Relaxed point defects in Cu2HgSnSe3S (Cm)

Each is one defect in a periodic cell, named by the atoms that it adds and removes. Nearby atoms may have rearranged, and its site needn't be the most stable one. Unless it was free, the lattice is the bulk crystal's, which may come from another functional.

As in place of one Se atom (AsCu12Hg6S6Se17Sn6, charge +1), loosely relaxed in r2SCAN:
48
Lattice="-4.0608 -8.1994 5.6756 4.0608 -8.1994 -5.6756 8.2161 -4.0997 5.6737" pbc="T T T"
S 4.078 -8.474 -4.677
As 3.003 -5.88 -1.904
Se 6.164 -10.308 -1.298
Se 2.056 -10.06 -1.349
Cu 4.098 -10.399 -0.055
Cu 4.116 -14.231 0.013
Cu 8.193 -10.078 0.033
Cu 4.414 -5.994 0.021
Cu 0.091 -14.626 0.077
Se 4.022 -8.177 0.991
Se 8.296 -12.277 1.102
S 3.982 -12.291 1.159
S -0.097 -8.003 1.177
S 4.076 -4.092 1.196
Se 0.091 -4.008 1.208
S 8.07 -8.217 1.31
Se -0.214 -12.899 1.765
Hg 2.006 -16.47 2.632
Sn 10.428 -12.233 2.574
Sn 5.993 -8.102 2.616
Hg 6.131 -12.339 2.674
Hg 1.987 -8.195 2.736
Sn 6.204 -16.377 2.775
Hg 10.129 -16.347 2.776
Sn 2.156 -12.434 2.836
Sn 2.158 -4.127 2.774
Hg 9.067 -8.653 3.747
Se -1.825 -10.238 4.17
Se 2.051 -10.33 4.338
Se 6.029 -10.134 4.256
Se 6.126 -6.185 4.323
Se 2.385 -14.44 4.424
Se 6.18 -14.377 4.421
Se -2.007 -6.139 4.407
Se 2.09 -6.116 4.398
Se 6.222 -18.32 4.471
Cu 8.208 -13.638 5.292
Cu 8.346 -6.247 5.278
Cu 4.057 -10.094 5.648
Cu 0.048 -10.374 5.688
Cu 4.137 -6.261 5.698
Cu 7.815 -10.136 5.813
Cu 4.284 -14.465 5.928
Se 4.19 -12.241 6.837
Se 0.161 -8.206 6.795
S 4.047 -8.187 6.861
Sn 6.194 -12.24 8.438
Hg 2.064 -12.16 8.479

As in place of one Se atom (AsCu12Hg6S6Se17Sn6, atomic moments summing to 0.7 μB), loosely relaxed in r2SCAN:
48
Lattice="-4.0608 -8.1994 5.6756 4.0608 -8.1994 -5.6756 8.2161 -4.0997 5.6737" pbc="T T T"
S 3.962 -8.334 -4.456
Se 6.685 -9.896 -1.901
Se 1.989 -10.188 -1.342
Se 2 -6.205 -1.334
Cu 4.091 -6.139 -0.181
Cu 3.974 -13.873 -0.135
Cu 8.302 -10.19 -0.12
Cu -0.002 -6.315 0.024
Cu 0.197 -14.502 0.243
Cu 3.663 -10.299 0.323
Se 8.228 -12.304 1.091
S 8.062 -8.268 1.149
Se 4.154 -8.186 1.148
Se 0.134 -4.151 1.116
Se 0.098 -12.268 1.194
S -0.055 -8.239 1.195
S 4.065 -4.372 1.227
S 4.005 -12.215 1.326
As 3.868 -17.25 1.789
Hg 2.322 -15.263 1.757
Sn 10.269 -12.278 2.701
Sn 6.177 -16.461 2.825
Hg 6.19 -12.307 2.789
Sn 6.18 -8.242 2.761
Hg 2.006 -8.078 2.773
Sn 2.148 -4.09 2.794
Sn 2.047 -12.108 2.925
Se 2.092 -14.275 4.306
Se -2.02 -6.186 4.304
Se 6.131 -14.419 4.412
Se -2.024 -10.239 4.386
Se 6.141 -10.209 4.432
Se 6.142 -6.246 4.38
Se 6.413 -18.425 4.506
Se 2.022 -6.084 4.536
Se 1.993 -10.123 4.558
Cu 8.195 -6.118 5.647
Cu 4.081 -14.518 5.683
Cu 8.188 -14.246 5.657
Cu -0.028 -10.647 5.73
Cu 4.111 -10.161 5.742
Cu 4.126 -6.319 5.711
Se 4.205 -12.348 6.828
S 4.044 -8.222 6.912
Hg 6.066 -16.391 8.344
Hg 6.193 -8.143 8.299
Sn 6.237 -12.348 8.418
Hg 2.066 -12.267 8.483

As in place of one Se atom (AsCu12Hg6S6Se17Sn6, charge -1), loosely relaxed in r2SCAN:
48
Lattice="-4.0608 -8.1994 5.6756 4.0608 -8.1994 -5.6756 8.2161 -4.0997 5.6737" pbc="T T T"
S 3.968 -8.215 -4.5
Sn 2.081 -8.091 -2.848
Se 6.153 -10.293 -1.308
Se 2.067 -10.199 -1.312
As 2.061 -6.2 -1.132
Cu 0.011 -14.475 0.02
Cu 4.106 -14.228 -0.014
Cu 4.113 -10.366 0.008
Cu 0.029 -10.12 -0.013
Cu 8.198 -10.127 0.015
Cu 0.01 -6.29 -0.007
Cu 4.127 -5.995 -0.032
Cu 0.022 -1.936 -0.018
Se 0.077 -12.287 1.125
Se 8.308 -12.317 1.131
Se 4.209 -8.183 1.12
Se 0.083 -4.107 1.132
S 4.028 -12.301 1.187
S -0.087 -8.2 1.184
S 8.12 -8.184 1.178
S 4.05 -4.088 1.205
Hg 1.98 -16.388 2.698
Sn 2.083 -12.291 2.725
Hg 6.155 -12.288 2.687
Hg 2.031 -8.197 2.687
Sn 6.214 -8.214 2.741
Sn 2.102 -4.092 2.742
Sn 6.186 -16.386 2.754
Hg 10.199 -8.461 2.828
Sn -1.985 -8.219 2.777
Se 6.174 -18.378 4.389
Se 6.186 -14.382 4.371
Se 2.117 -14.28 4.365
Se 2.076 -10.296 4.362
Se -2.012 -10.219 4.352
Se 6.169 -10.205 4.379
Se -2.018 -6.193 4.374
Se 6.174 -6.217 4.377
Se 2.09 -6.096 4.365
Cu 4.154 -14.462 5.681
Cu 0.028 -10.377 5.665
Cu 4.132 -10.13 5.664
Cu 4.138 -6.287 5.686
Se 4.221 -12.294 6.818
Se 0.12 -8.203 6.808
S 4.044 -8.213 6.863
Hg 2.076 -12.289 8.422
Hg 6.151 -8.173 8.404

One interstitial H atom (Cu12HHg6S6Se18Sn6, charge +1), loosely relaxed in r2SCAN:
49
Lattice="-4.0608 -8.1994 5.6756 4.0608 -8.1994 -5.6756 8.2161 -4.0997 5.6737" pbc="T T T"
S 4.027 -8.525 -4.265
Se 6.137 -10.333 -1.269
Se 2.031 -10.231 -1.261
Se 2.055 -6.198 -1.262
Cu 4.182 -14.234 0.049
Cu 4.096 -10.377 0.019
Cu 8.187 -10.138 0.034
Cu 0.009 -6.293 0.018
Cu 4.096 -6.042 0.044
H -0.157 -15.532 0.718
Se 8.268 -12.316 1.122
Se 4.173 -8.215 1.135
Se 0.098 -4.139 1.139
S 4.018 -12.304 1.182
Se 0.044 -12.229 1.198
S -0.075 -8.207 1.195
S 8.101 -8.199 1.18
S 4.025 -4.108 1.197
Sn 6.225 -16.37 2.725
Hg 6.097 -12.27 2.721
Hg 2.011 -8.21 2.72
Sn 6.18 -8.207 2.745
Sn 2.11 -12.283 2.752
Hg 10.125 -8.207 2.754
Sn 2.112 -4.116 2.758
Hg 2.327 -16.37 2.901
Sn 10.16 -12.321 2.852
Se 6.131 -18.392 4.337
Se 6.154 -14.388 4.36
Se 2.063 -14.256 4.416
Se 2.088 -10.303 4.386
Se -1.999 -10.198 4.386
Se 6.192 -10.191 4.378
Se -1.908 -6.214 4.376
Se 6.155 -6.203 4.358
Se 2.111 -6.109 4.377
Cu 8.268 -17.964 5.19
Cu 8.212 -6.142 5.596
Cu 4.138 -14.473 5.683
Cu 8.184 -14.206 5.661
Cu 0.046 -10.404 5.678
Cu 4.15 -10.133 5.654
Cu 4.142 -6.288 5.686
Se 4.226 -12.299 6.786
Se 0.161 -8.228 6.772
S 4.082 -8.217 6.85
Hg 2.09 -12.327 8.361
Sn 6.217 -12.314 8.417
Hg 6.162 -8.195 8.377

One interstitial H atom (Cu12HHg6S6Se18Sn6, charge -1), loosely relaxed in r2SCAN:
49
Lattice="-4.0608 -8.1994 5.6756 4.0608 -8.1994 -5.6756 8.2161 -4.0997 5.6737" pbc="T T T"
S 4.02 -8.211 -4.408
Sn 2.078 -8.188 -2.876
Hg 6.128 -8.316 -2.824
Se 6.249 -10.368 -1.22
Se 2.08 -10.162 -1.214
Se 2.029 -6.188 -1.239
Cu 4.174 -14.281 -0.05
Cu 4.185 -10.372 0.008
Cu 0.009 -10.131 0.038
Cu 8.279 -10.138 0.045
Cu 4.114 -6.017 0.005
Cu 0.04 -14.488 0.093
Se -0.546 -4.111 0.798
S 3.995 -12.336 1.122
Se 8.335 -12.333 1.13
Se 4.186 -8.198 1.119
Se 0.089 -12.304 1.179
S -0.034 -8.212 1.236
S 8.162 -8.185 1.193
S 4.053 -4.093 1.182
Hg 6.099 -12.395 2.591
Sn 1.911 -4.093 2.614
Sn 6.204 -8.177 2.709
Sn 6.169 -16.415 2.761
Sn 2.133 -12.292 2.759
Hg 2.082 -8.057 2.809
Hg 10.134 -16.402 2.93
Se 6.11 -10.294 4.215
Se 6.136 -6.089 4.235
Se 2.064 -10.276 4.349
Se 6.245 -18.389 4.405
Se 6.201 -14.402 4.365
Se 2.096 -14.291 4.374
Se -2.028 -10.177 4.428
Se -1.995 -6.257 4.445
Se 2.191 -6.033 4.441
Cu 8.15 -10.479 5.611
Cu 4.124 -10.115 5.619
Cu 8.16 -5.932 5.617
Cu 4.156 -14.465 5.669
Cu 0.046 -10.371 5.694
H 6.349 -8.196 5.74
Cu 4.214 -6.331 5.72
Se 4.26 -12.283 6.779
Se 0.103 -8.216 6.831
S 4.034 -8.243 6.91
Hg 2.03 -12.167 8.279
Sn 6.23 -12.305 8.428
Hg 6.15 -16.38 8.454

One interstitial H atom (Cu12HHg6S6Se18Sn6, charge -3), loosely relaxed in r2SCAN:
49
Lattice="-4.0608 -8.1994 5.6756 4.0608 -8.1994 -5.6756 8.2161 -4.0997 5.6737" pbc="T T T"
S 4.02 -8.194 -4.378
Hg 6.097 -8.314 -2.824
Sn 2.051 -8.164 -2.838
Se 6.268 -10.363 -1.207
Se 2.115 -10.201 -1.217
Se 2.031 -6.137 -1.188
Cu 4.189 -14.304 -0.002
Cu 4.204 -10.347 0.03
Cu 8.345 -10.177 -0.008
Cu 0.04 -10.138 0.022
Cu 4.11 -6.029 0.048
Cu 0.085 -14.478 0.093
S 3.961 -12.33 1.116
Se 8.324 -12.333 1.105
Se 4.192 -8.198 1.14
S 8.226 -8.186 1.064
Se 4.159 -16.427 1.183
Se 0.049 -12.302 1.218
S 4.015 -4.088 1.204
S -0.038 -8.237 1.263
Hg 6.101 -12.373 2.533
Sn 1.867 -4.087 2.635
Sn 6.201 -16.414 2.795
Sn 2.1 -12.288 2.756
Sn 6.291 -8.172 2.777
Hg 10.08 -8.187 2.794
Hg 2.09 -8.048 2.771
Hg 10.079 -16.409 2.897
Se 6.24 -14.352 4.348
Se 6.117 -10.43 4.263
Se 2.041 -10.274 4.343
Se 6.151 -5.945 4.301
Se 6.311 -18.442 4.386
Se 2.083 -14.279 4.382
Se 2.177 -6.039 4.446
Se -2.027 -10.23 4.473
Se -1.956 -6.226 4.454
Cu 4.18 -14.43 5.622
Cu 8.138 -10.507 5.622
Cu 4.124 -10.126 5.572
Cu 8.162 -5.913 5.626
Cu 0.04 -10.363 5.718
H 6.328 -8.199 5.684
Cu 4.226 -6.313 5.69
Se 7.64 -8.215 6.433
Se 4.231 -12.278 6.743
S 4.02 -8.245 6.847
Hg 2.049 -12.195 8.23
Sn 6.196 -12.329 8.457

One interstitial H atom (Cu12HHg6S6Se18Sn6, charge -2, atomic moments summing to 0.7 μB), loosely relaxed in r2SCAN:
49
Lattice="-4.0608 -8.1994 5.6756 4.0608 -8.1994 -5.6756 8.2161 -4.0997 5.6737" pbc="T T T"
S 4.018 -8.209 -4.394
Sn 2.065 -8.18 -2.859
Hg 6.115 -8.318 -2.825
Se 6.266 -10.367 -1.215
Se 2.1 -10.18 -1.209
Se 2.032 -6.164 -1.219
Cu 4.183 -14.291 -0.027
Cu 4.203 -10.364 0.017
Cu 8.311 -10.158 0.034
Cu 0.021 -10.132 0.028
Cu 4.113 -6.02 0.02
Cu 0.066 -14.489 0.096
Se -0.559 -4.111 0.788
S 3.984 -12.334 1.12
Se 8.33 -12.338 1.12
Se 4.181 -8.198 1.119
S 8.184 -8.185 1.141
Se 0.073 -12.304 1.194
S -0.044 -8.218 1.242
S 4.037 -4.09 1.188
Hg 6.102 -12.39 2.579
Sn 1.891 -4.09 2.621
Sn 6.232 -8.175 2.734
Sn 6.183 -16.417 2.773
Sn 2.121 -12.293 2.754
Hg 10.158 -8.185 2.786
Hg 2.078 -8.051 2.787
Hg 10.11 -16.404 2.924
Se 6.112 -10.35 4.236
Se 2.053 -10.274 4.338
Se 6.148 -6.027 4.262
Se 6.276 -18.412 4.406
Se 6.216 -14.383 4.363
Se 2.092 -14.289 4.377
Se -2.023 -10.201 4.443
Se 2.188 -6.036 4.442
Se -1.974 -6.243 4.45
Cu 8.145 -10.484 5.61
Cu 4.117 -10.114 5.592
Cu 8.165 -5.926 5.617
Cu 4.165 -14.448 5.653
Cu 0.046 -10.368 5.7
H 6.336 -8.197 5.724
Cu 4.224 -6.323 5.705
Se 4.24 -12.275 6.761
Se 0.097 -8.222 6.838
S 4.031 -8.243 6.881
Hg 2.03 -12.175 8.271
Sn 6.209 -12.313 8.438

One interstitial H atom (Cu12HHg6S6Se18Sn6, atomic moments summing to 0.7 μB), loosely relaxed in r2SCAN:
49
Lattice="-4.0608 -8.1994 5.6756 4.0608 -8.1994 -5.6756 8.2161 -4.0997 5.6737" pbc="T T T"
S 4.056 -8.55 -4.288
Se 6.142 -10.323 -1.272
Se 2.048 -10.257 -1.239
Se 2.063 -6.141 -1.206
Cu 4.19 -14.234 0.047
Cu 4.105 -10.374 0.023
Cu 8.19 -10.141 0.033
Cu 0.007 -6.29 0.022
Cu 4.101 -6.034 0.054
H -0.123 -15.551 0.712
Se 8.224 -12.323 1.071
Se 4.163 -8.213 1.14
Se 0.076 -4.137 1.149
S 4.004 -12.307 1.188
Se 0.021 -12.235 1.215
S -0.086 -8.218 1.18
S 8.1 -8.197 1.164
S 4.028 -4.093 1.21
Sn 6.229 -16.369 2.729
Hg 6.11 -12.268 2.694
Hg 1.981 -8.205 2.717
Sn 6.181 -8.211 2.744
Sn 2.095 -12.289 2.753
Hg 10.089 -8.231 2.776
Sn 2.099 -4.108 2.756
Hg 2.284 -16.369 2.879
Sn 10.144 -12.297 2.861
Se 6.141 -18.39 4.348
Se 6.165 -14.381 4.358
Se 2.07 -14.261 4.422
Se 2.098 -10.298 4.38
Se -1.974 -10.211 4.381
Se 6.197 -10.201 4.379
Se -1.901 -6.206 4.385
Se 6.165 -6.203 4.36
Se 2.116 -6.114 4.367
Cu 8.278 -17.956 5.194
Cu 8.196 -14.223 5.649
Cu 8.233 -6.159 5.566
Cu 4.149 -14.466 5.676
Cu 0.061 -10.393 5.677
Cu 4.156 -10.14 5.653
Cu 4.148 -6.291 5.681
Se 4.22 -12.301 6.782
Se 0.161 -8.222 6.781
S 4.081 -8.22 6.839
Hg 2.089 -12.319 8.369
Sn 6.216 -12.314 8.425
Hg 6.145 -8.18 8.4

One interstitial Na atom (Cu12Hg6NaS6Se18Sn6, charge -1), relaxed in r2SCAN:
49
Lattice="-4.0608 -8.1994 5.6756 4.0608 -8.1994 -5.6756 8.2161 -4.0997 5.6737" pbc="T T T"
S 3.929 -8.247 -4.441
Se 2.072 -10.265 -1.298
Se 6.101 -10.311 -1.277
Se 2.099 -6.254 -1.301
Cu 3.995 -14.176 -0.014
Cu 8.148 -10.202 -0.012
Cu 0.031 -6.274 -0.038
Cu -0.054 -14.512 0.1
Cu 4.081 -10.415 0.055
Cu 4.126 -6.086 0.054
Cu 0.102 -10.047 0.23
Se 0.343 -4.058 0.995
S 8.021 -8.242 1.14
Se 8.215 -12.322 1.182
Se 4.159 -8.25 1.182
S 4.124 -4.161 1.24
Se 0.105 -12.304 1.283
S 4.076 -12.327 1.263
S -0.009 -8.086 1.313
Sn 5.678 -16.187 2.516
Hg 2.059 -16.414 2.715
Hg 10.038 -8.284 2.696
Sn 10.237 -12.359 2.77
Sn 2.164 -12.331 2.824
Sn 6.182 -8.192 2.787
Sn 2.205 -4.109 2.79
Hg 6.167 -12.388 2.913
Hg 2.079 -8.194 2.853
Na 8.191 -16.319 4.1
Se -2.059 -10.279 4.255
Se -2.1 -6.087 4.288
Se 6.131 -18.28 4.425
Se 2.103 -14.348 4.424
Se 6.16 -10.167 4.432
Se 6.1 -6.185 4.395
Se 2.087 -10.33 4.451
Se 2.041 -6.07 4.46
Se 6.25 -14.324 4.644
Cu -0.007 -10.54 5.622
Cu 8.191 -5.96 5.567
Cu 4.126 -14.447 5.738
Cu 4.114 -10.102 5.765
Cu 4.073 -6.296 5.768
Se -0.423 -8.277 6.33
Se 4.199 -12.279 6.863
S 4.042 -8.195 6.968
Hg 6.395 -8.261 8.019
Sn 6.219 -12.274 8.448
Hg 2.156 -12.157 8.565

One interstitial Na atom (Cu12Hg6NaS6Se18Sn6, atomic moments summing to 0.7 μB), loosely relaxed in r2SCAN:
49
Lattice="-4.0608 -8.1994 5.6756 4.0608 -8.1994 -5.6756 8.2161 -4.0997 5.6737" pbc="T T T"
S 3.954 -8.2 -4.477
Hg 5.98 -8.29 -2.893
Na 3.991 -12.29 -1.532
Se 2.042 -10.196 -1.283
Se 2.029 -6.189 -1.261
Se 6.097 -10.287 -1.2
Cu 4.154 -6.061 -0.151
Cu 0 -10.137 0.012
Cu 8.152 -10.115 0.023
Cu 0.009 -6.206 0.099
Cu -0.02 -1.983 0.087
Cu 4.066 -14.361 0.216
Cu 4.087 -10.247 0.248
S 4.335 -4.112 0.952
Se 0.063 -12.308 1.137
Se 8.269 -12.303 1.141
S -0.072 -8.198 1.189
S 8.116 -8.186 1.225
Se 4.175 -8.095 1.19
S 4.024 -12.308 1.267
Se 0.037 -4.091 1.258
Sn 2.425 -4.058 2.59
Sn 6.089 -16.42 2.772
Sn 2.06 -12.306 2.764
Hg 6.179 -12.273 2.795
Sn 10.269 -12.279 2.772
Sn -1.967 -8.195 2.773
Sn 6.199 -8.168 2.787
Hg 1.996 -8.087 2.751
Se 2.17 -14.332 4.325
Se 2.124 -10.262 4.294
Se 6.14 -18.406 4.41
Se 6.173 -14.41 4.387
Se -2.051 -10.186 4.41
Se 6.202 -10.172 4.408
Se -2.042 -6.181 4.387
Se 6.164 -6.188 4.43
Se 2.023 -6.063 4.419
Cu 0.066 -10.358 5.537
Cu 4.133 -10.191 5.638
Cu 4.075 -6.242 5.645
Cu 8.191 -18.571 5.688
Cu 4.156 -14.466 5.712
S 3.839 -8.225 6.74
Se 4.251 -12.301 6.831
Se 0.02 -8.313 6.852
Hg 5.785 -8.175 8.253
Hg 6.143 -16.387 8.429
Hg 2.102 -12.316 8.435

One interstitial Na atom (Cu24Hg12NaS12Se36Sn12, charge +1), relaxed in r2SCAN:
97
Lattice="-12.3085 0 -5.6731 -0.063 8.1994 -11.3499 -0.063 -8.1994 -11.3499" pbc="T T T"
Hg -10.38 0.027 -25.617
Se -10.362 -2.135 -24.018
Se -10.34 2.123 -23.985
Cu -8.344 -1.92 -22.693
Cu -8.305 1.93 -22.687
Cu -12.392 2.209 -22.719
Cu -12.373 -2.049 -22.475
Se -4.112 -0.011 -21.572
S -8.358 0.004 -21.494
S -0.167 -0.01 -21.505
Se -12.302 0.087 -21.517
Hg -6.252 -0.006 -19.962
Sn -2.09 0.02 -19.969
Hg -10.305 -4.091 -19.883
Sn -10.266 0.018 -19.926
Hg -10.323 4.11 -19.939
Se -10.329 -6.22 -18.302
Se -6.229 -2.112 -18.317
Se -10.325 -1.974 -18.293
Se -2.136 -1.976 -18.314
Se -10.318 2.002 -18.293
Se -2.124 1.993 -18.319
Se -6.184 2.103 -18.339
Se -10.32 6.208 -18.292
Cu -8.234 2.139 -17.074
Cu -8.233 6.057 -17.077
Cu -8.283 -6.035 -17.015
Cu -8.275 -2.173 -17.013
Cu -4.19 -1.933 -17.015
Cu -4.164 1.926 -17.016
Cu -12.358 1.976 -16.967
Cu -12.363 6.229 -16.973
Se -12.272 -4.101 -15.887
Se -4.109 -4.103 -15.891
Se -8.184 -0.002 -15.901
S -8.158 4.099 -15.941
Se -4.041 4.1 -15.91
S -8.323 -4.104 -15.829
S -0.149 -4.103 -15.755
S -4.235 -0.002 -15.826
Se -12.258 4.103 -15.773
S -0.118 4.101 -15.816
Sn -10.017 4.101 -14.4
Sn -10.247 -4.097 -14.284
Hg -6.244 -4.094 -14.258
Hg -10.316 -0.001 -14.271
Sn -6.171 -0.018 -14.293
Sn -2.043 4.1 -14.271
Sn -2.125 -4.099 -14.248
Hg -2.167 0.018 -14.239
Hg -6.113 4.109 -14.248
Se -6.238 1.972 -12.665
Se -10.303 2.143 -12.658
Se -6.238 6.234 -12.655
Se -6.196 -6.214 -12.636
Se -2.104 -6.089 -12.623
Se -10.28 -2.112 -12.646
Se -2.102 -2.105 -12.631
Se -6.196 -1.984 -12.63
Se -2.088 2.13 -12.613
Se -2.089 6.075 -12.62
Cu -12.329 -2.208 -11.372
Cu -8.281 1.919 -11.351
Cu -4.181 2.12 -11.407
Cu -4.182 6.065 -11.403
Cu -0.063 -6.272 -11.328
Cu -4.159 -6.038 -11.342
Cu -4.154 -2.172 -11.344
Cu -8.246 -1.935 -11.341
Cu -0.064 -1.927 -11.328
S -4.393 4.091 -10.295
Se -8.141 -4.102 -10.219
S -4.198 -4.104 -10.16
Se -12.247 -0.089 -10.172
S -8.3 -0.005 -10.152
Se -4.05 -0.002 -10.225
S -0.105 0.012 -10.156
Se -8.204 4.097 -10.243
Hg -2.534 4.142 -8.691
Sn -6.119 -4.099 -8.614
Hg -2.106 -4.084 -8.605
Sn -10.209 -0.011 -8.584
Hg -6.195 0.021 -8.624
Sn -2.029 -0.004 -8.619
Sn -6.228 4.097 -8.595
Na -0.175 4.104 -7.174
Se -6.125 -2.096 -7
Se -2.065 -1.977 -6.963
Se -2.085 1.997 -6.98
Se -6.172 2.109 -6.962
Cu -4.109 -1.925 -5.67
Cu -4.129 1.93 -5.666
Cu -0.041 2.043 -5.467
Se -8.126 -0.007 -4.551
S -4.175 0 -4.476
Sn -6.111 0.018 -2.943
Hg -2.107 -0.002 -2.889

One interstitial Mg atom (Cu12Hg6MgS6Se18Sn6, charge +2), relaxed in r2SCAN:
49
Lattice="-4.0608 -8.1994 5.6756 4.0608 -8.1994 -5.6756 8.2161 -4.0997 5.6737" pbc="T T T"
S 3.981 -8.222 -4.532
Hg 2.381 -12.066 -2.913
Se 6.147 -10.285 -1.322
Se 2.047 -10.136 -1.266
Se 2.08 -6.222 -1.302
Cu 4.162 -14.214 0.044
Cu 4.112 -10.346 -0.021
Cu 8.129 -10.138 0.039
Cu 0.032 -6.355 -0.045
Cu 4.117 -6.033 -0.011
Cu 0.038 -1.975 0.02
Se 0.121 -12.335 1.099
Se 8.276 -12.312 1.108
Se 4.239 -8.195 1.103
Se 0.215 -4.179 1.058
S 4.035 -12.274 1.157
S 0.045 -8.252 1.151
S 8.153 -8.197 1.196
S 4.049 -4.109 1.159
Hg 1.967 -16.372 2.722
Sn 5.983 -16.19 2.736
Sn 2.131 -12.301 2.729
Sn 10.287 -12.275 2.713
Hg 6.122 -12.199 2.682
Sn -1.791 -8.382 2.74
Hg 2.154 -8.206 2.726
Sn 6.223 -8.221 2.742
Hg 5.991 -4.322 2.751
Sn 2.168 -4.108 2.772
Se 6.144 -18.334 4.278
Se -1.973 -6.248 4.279
Se 2.084 -14.285 4.367
Se 6.157 -14.28 4.408
Se -1.996 -10.297 4.396
Se 2.077 -10.308 4.364
Se 6.184 -10.181 4.408
Se 6.193 -6.274 4.449
Se 2.095 -6.12 4.382
Cu 8.228 -18.587 5.644
Cu 4.106 -14.539 5.614
Cu 4.105 -10.065 5.617
Cu 8.21 -14.286 5.67
Cu 0.045 -10.396 5.655
Cu 4.125 -6.289 5.694
Se 0.02 -8.206 6.731
Se 4.271 -12.278 6.898
S 4.014 -8.207 6.995
Hg 6.206 -16.477 8.357
Mg 4.182 -10.19 8.436

One interstitial Mg atom (Cu12Hg6MgS6Se18Sn6), relaxed in r2SCAN:
49
Lattice="-4.0608 -8.1994 5.6756 4.0608 -8.1994 -5.6756 8.2161 -4.0997 5.6737" pbc="T T T"
S 3.97 -8.249 -4.468
Se 6.12 -10.264 -1.299
Se 2.089 -10.165 -1.256
Se 2.099 -6.215 -1.309
Cu -0.004 -14.527 0.021
Cu 4.079 -14.163 0.043
Cu 4.113 -10.345 0.043
Cu 8.104 -10.159 0.032
Cu 0.068 -6.321 -0.01
Cu 4.117 -6.054 0.017
Cu 0.039 -1.949 -0.005
Cu 0.109 -10.163 0.109
Se 0.146 -12.351 1.132
Se 0.228 -4.14 1.086
S 4.062 -12.27 1.219
Se 8.24 -12.312 1.169
S 0.08 -8.189 1.243
Se 4.205 -8.2 1.171
S 8.094 -8.199 1.171
S 4.057 -4.127 1.184
Hg 2.092 -16.368 2.685
Sn 5.811 -15.987 2.678
Sn 10.278 -12.297 2.744
Hg 6.126 -12.386 2.83
Sn 2.139 -12.312 2.776
Sn -1.834 -8.315 2.762
Hg 2.125 -8.168 2.83
Sn 6.219 -8.218 2.772
Sn 2.158 -4.078 2.788
Hg 5.918 -4.155 2.934
Se -2.06 -6.165 4.231
Se -2.031 -10.333 4.313
Se 6.141 -18.321 4.402
Se 2.085 -14.31 4.4
Se 2.102 -10.319 4.42
Se 6.244 -10.197 4.393
Se 6.174 -6.261 4.449
Se 2.061 -6.057 4.44
Se 6.206 -14.164 4.724
Cu 0.028 -10.459 5.622
Cu 4.185 -10.117 5.608
Cu 4.075 -14.456 5.691
Cu 4.101 -6.251 5.718
Se -0.25 -8.22 6.438
S 4.118 -8.222 6.897
Se 4.204 -12.226 6.989
Hg 6.152 -16.476 8.305
Hg 6.335 -7.926 8.257
Mg 4.032 -10.072 8.448

One interstitial Mg atom (Cu12Hg6MgS6Se18Sn6, charge +1, atomic moments summing to 0.7 μB), relaxed in r2SCAN:
49
Lattice="-4.0608 -8.1994 5.6756 4.0608 -8.1994 -5.6756 8.2161 -4.0997 5.6737" pbc="T T T"
S 3.961 -8.213 -4.491
Se 6.136 -10.267 -1.303
Se 2.076 -10.144 -1.254
Se 2.081 -6.206 -1.289
Cu 4.106 -14.194 0.045
Cu 4.12 -10.361 0.018
Cu 0.041 -6.31 -0.009
Cu 4.115 -6.054 0.014
Cu 0.027 -1.941 0.021
Cu 0.067 -10.145 0.071
Cu 8.109 -10.144 0.057
Se 0.128 -12.324 1.127
Se 4.218 -8.207 1.145
Se 0.197 -4.135 1.09
S 4.042 -12.28 1.197
Se 8.246 -12.312 1.15
S 0.06 -8.196 1.213
S 8.123 -8.19 1.203
S 4.031 -4.123 1.175
Hg -1.857 -3.833 2.646
Hg 2.008 -16.364 2.702
Sn 5.9 -16.07 2.737
Sn 10.269 -12.272 2.743
Sn 2.131 -12.306 2.764
Hg 6.111 -12.273 2.774
Sn -1.822 -8.336 2.757
Hg 2.142 -8.183 2.792
Sn 6.216 -8.207 2.769
Sn 2.143 -4.086 2.789
Hg 5.914 -4.205 2.869
Se -2.024 -6.201 4.264
Se 6.13 -18.32 4.355
Se 2.083 -14.298 4.395
Se -2.025 -10.294 4.367
Se 2.082 -10.313 4.4
Se 6.206 -10.172 4.417
Se 2.069 -6.083 4.42
Se 6.178 -6.252 4.456
Se 6.189 -14.185 4.596
Cu 0.023 -10.433 5.636
Cu 4.136 -10.113 5.628
Cu 8.209 -18.585 5.677
Cu 4.095 -14.492 5.664
Cu 4.109 -6.269 5.712
Se -0.106 -8.22 6.604
S 4.055 -8.222 6.949
Se 4.224 -12.256 6.964
Hg 6.181 -16.468 8.35
Mg 4.092 -10.141 8.458

One interstitial Cl atom (ClCu12Hg6S6Se18Sn6, charge -1), loosely relaxed in r2SCAN:
49
Lattice="-4.0608 -8.1994 5.6756 4.0608 -8.1994 -5.6756 8.2161 -4.0997 5.6737" pbc="T T T"
S 3.833 -8.084 -4.406
Hg 5.843 -8.108 -2.89
Se 6.132 -10.234 -1.271
Se 2.005 -9.97 -1.347
Se 2.523 -6.014 -1.101
Cu 4.025 -14.161 0.043
Cu 4.042 -10.206 -0.043
Cu 0.036 -10.05 0.019
Cu 8.231 -10.146 -0.018
Cu 0.004 -14.408 0.053
Cu 0.469 -6.219 0.215
Cu 4.473 -5.853 0.22
Se 8.382 -12.47 0.764
S 3.934 -12.158 1.126
S 8.296 -8.18 1.092
Se 4.374 -8.099 1.137
Se 4.055 -16.286 1.248
Se 0.113 -12.228 1.155
Se 0.085 -4.046 1.202
S 0.017 -8.177 1.299
S 4.08 -3.986 1.418
Hg 6.117 -12.359 2.359
Hg 2.259 -8.27 2.733
Sn 6.087 -16.34 2.841
Hg 10.164 -16.218 2.774
Hg -2.009 -12.258 2.817
Sn 2.08 -12.184 2.823
Sn 9.973 -11.952 2.798
Sn 6.439 -8.482 2.76
Sn -1.935 -8.109 2.811
Sn 2.08 -4.083 2.846
Hg 6.24 -4.249 2.957
Se 7.646 -10.689 3.736
Cl 4.776 -9.784 4.165
Se 6.261 -14.265 4.317
Se 6.207 -18.373 4.377
Se 2.266 -14.211 4.397
Se -2.172 -10.1 4.444
Se 6.176 -6.46 4.403
Se -2.055 -6.087 4.39
Se 1.984 -6.134 4.398
Se 1.663 -10.267 4.499
Cu 4.066 -6.501 5.577
Cu 4.298 -14.461 5.652
Cu 8.089 -5.903 5.763
Cu -0.267 -10.29 5.903
Cu 3.526 -10.252 6.055
Se 4.235 -12.352 6.898
S 3.935 -8.238 6.994
